Relaxed crystal structures

Rb2CaTeO4F2 (I4/mmm), relaxed in r2SCAN:
{"group": "I4/mmm", "cell": {"a": 5.917, "c": 8.835}, "sites": [["Te", "2a", 0, 0, 0], ["Ca", "2b", 0, 0, 0.5], ["Rb", "4d", 0, 0.5, 0.25], ["O", "8h", 0.2242, 0.2242, 0], ["F", "4e", 0, 0, 0.2354]]}

Rb2CaSbO3F3 (R3m), relaxed in r2SCAN:
{"group": "R3m", "cell": {"a": 6.099, "c": 14.847}, "sites": [["Sb", "3a", 0, 0, 0], ["Ca", "3a", 0, 0, 0.4728], ["Rb", "3a", 0, 0, 0.2362], ["Rb", "3a", 0, 0, 0.7336], ["O", "9b", 0.1591, 0.8409, 0.0575], ["F", "9b", 0.854, 0.146, 0.9042]]}

Rb2CaHgF6 (P21/c), relaxed in r2SCAN:
{"group": "P2_1/n", "cell": {"a": 6.336, "b": 6.313, "c": 8.949, "beta": 90.02}, "sites": [["Hg", "2a", 0, 0, 0], ["Ca", "2d", 0, 0, 0.5], ["Rb", "4e", 0.5035, 0.979, 0.2501], ["F", "4e", 0.0531, 0.0095, 0.2538], ["F", "4e", 0.7169, 0.2245, 0.028], ["F", "4e", 0.2254, 0.2824, 0.9723]]}

Rb2CaInOF5 (I4mm), relaxed in r2SCAN:
{"group": "I4mm", "cell": {"a": 6.223, "c": 8.664}, "sites": [["In", "2a", 0, 0, 0], ["Ca", "2a", 0, 0, 0.4723], ["Rb", "4b", 0, 0.5, 0.2358], ["O", "2a", 0, 0, 0.2277], ["F", "2a", 0, 0, 0.7535], ["F", "8c", 0.2434, 0.2434, 0.9787]]}

RbBaCaTeO5F (P4/nmm), relaxed in r2SCAN:
{"group": "P4/nmm", "origin": 2, "cell": {"a": 5.937, "c": 8.633}, "sites": [["Rb", "2a", 0.75, 0.25, 0], ["Ba", "2b", 0.75, 0.25, 0.5], ["Te", "2c", 0.25, 0.25, 0.2718], ["Ca", "2c", 0.25, 0.25, 0.7551], ["F", "2c", 0.25, 0.25, 0.0238], ["O", "2c", 0.25, 0.25, 0.4921], ["O", "8j", 0.4761, 0.4761, 0.2601]]}

K2CaHgF6 (R3), relaxed in r2SCAN:
{"group": "R3", "cell": {"a": 6.125, "c": 16.83}, "sites": [["Hg", "3a", 0, 0, 0.158], ["Ca", "3a", 0, 0, 0.8529], ["K", "3a", 0, 0, 0.3666], ["K", "3a", 0, 0, 0.6424], ["F", "9b", 0.3164, 0.0471, 0.2483], ["F", "9b", 0.6976, 0.9642, 0.7657]]}

Rb2CaHgF6 (R3), relaxed in r2SCAN:
{"group": "R3", "cell": {"a": 6.207, "c": 17.753}, "sites": [["Hg", "3a", 0, 0, 0.16], ["Ca", "3a", 0, 0, 0.8476], ["Rb", "3a", 0, 0, 0.3676], ["Rb", "3a", 0, 0, 0.638], ["F", "9b", 0.3214, 0.0664, 0.2437], ["F", "9b", 0.6924, 0.9445, 0.7659]]}

Cs2CaHgF6 (R3), relaxed in r2SCAN:
{"group": "R3", "cell": {"a": 6.281, "c": 18.641}, "sites": [["Hg", "3a", 0, 0, 0.16], ["Ca", "3a", 0, 0, 0.8409], ["Cs", "3a", 0, 0, 0.3717], ["Cs", "3a", 0, 0, 0.6274], ["F", "9b", 0.3259, 0.1035, 0.2394], ["F", "9b", 0.6868, 0.9066, 0.7627]]}

Rb2CaHgF6 (P21/m), relaxed in r2SCAN:
{"group": "P2_1/m", "cell": {"a": 6.321, "b": 8.932, "c": 6.344, "beta": 90.15}, "sites": [["Hg", "2a", 0, 0, 0], ["Ca", "2d", 0.5, 0, 0.5], ["Rb", "2e", 0.0204, 0.25, 0.4923], ["Rb", "2e", 0.5208, 0.25, 0.0001], ["F", "2e", 0.4956, 0.25, 0.5477], ["F", "2e", 0.9827, 0.25, 0.938], ["F", "4f", 0.2255, 0.525, 0.7177], ["F", "4f", 0.7178, 0.5303, 0.7744]]}

Rb2CaHgF6 (P-3m1), relaxed in r2SCAN:
{"group": "P-3m1", "cell": {"a": 6.379, "c": 16.033}, "sites": [["Hg", "1a", 0, 0, 0], ["Ca", "1b", 0, 0, 0.5], ["Ca", "2d", "1/3", "2/3", 0.8439], ["Hg", "2d", "1/3", "2/3", 0.6521], ["Rb", "2c", 0, 0, 0.2484], ["Rb", "2d", "1/3", "2/3", 0.1081], ["Rb", "2d", "1/3", "2/3", 0.3789], ["F", "6i", 0.8371, 0.1629, 0.0876], ["F", "6i", 0.5087, 0.4913, 0.2474], ["F", "6i", 0.8442, 0.1558, 0.4132]]}
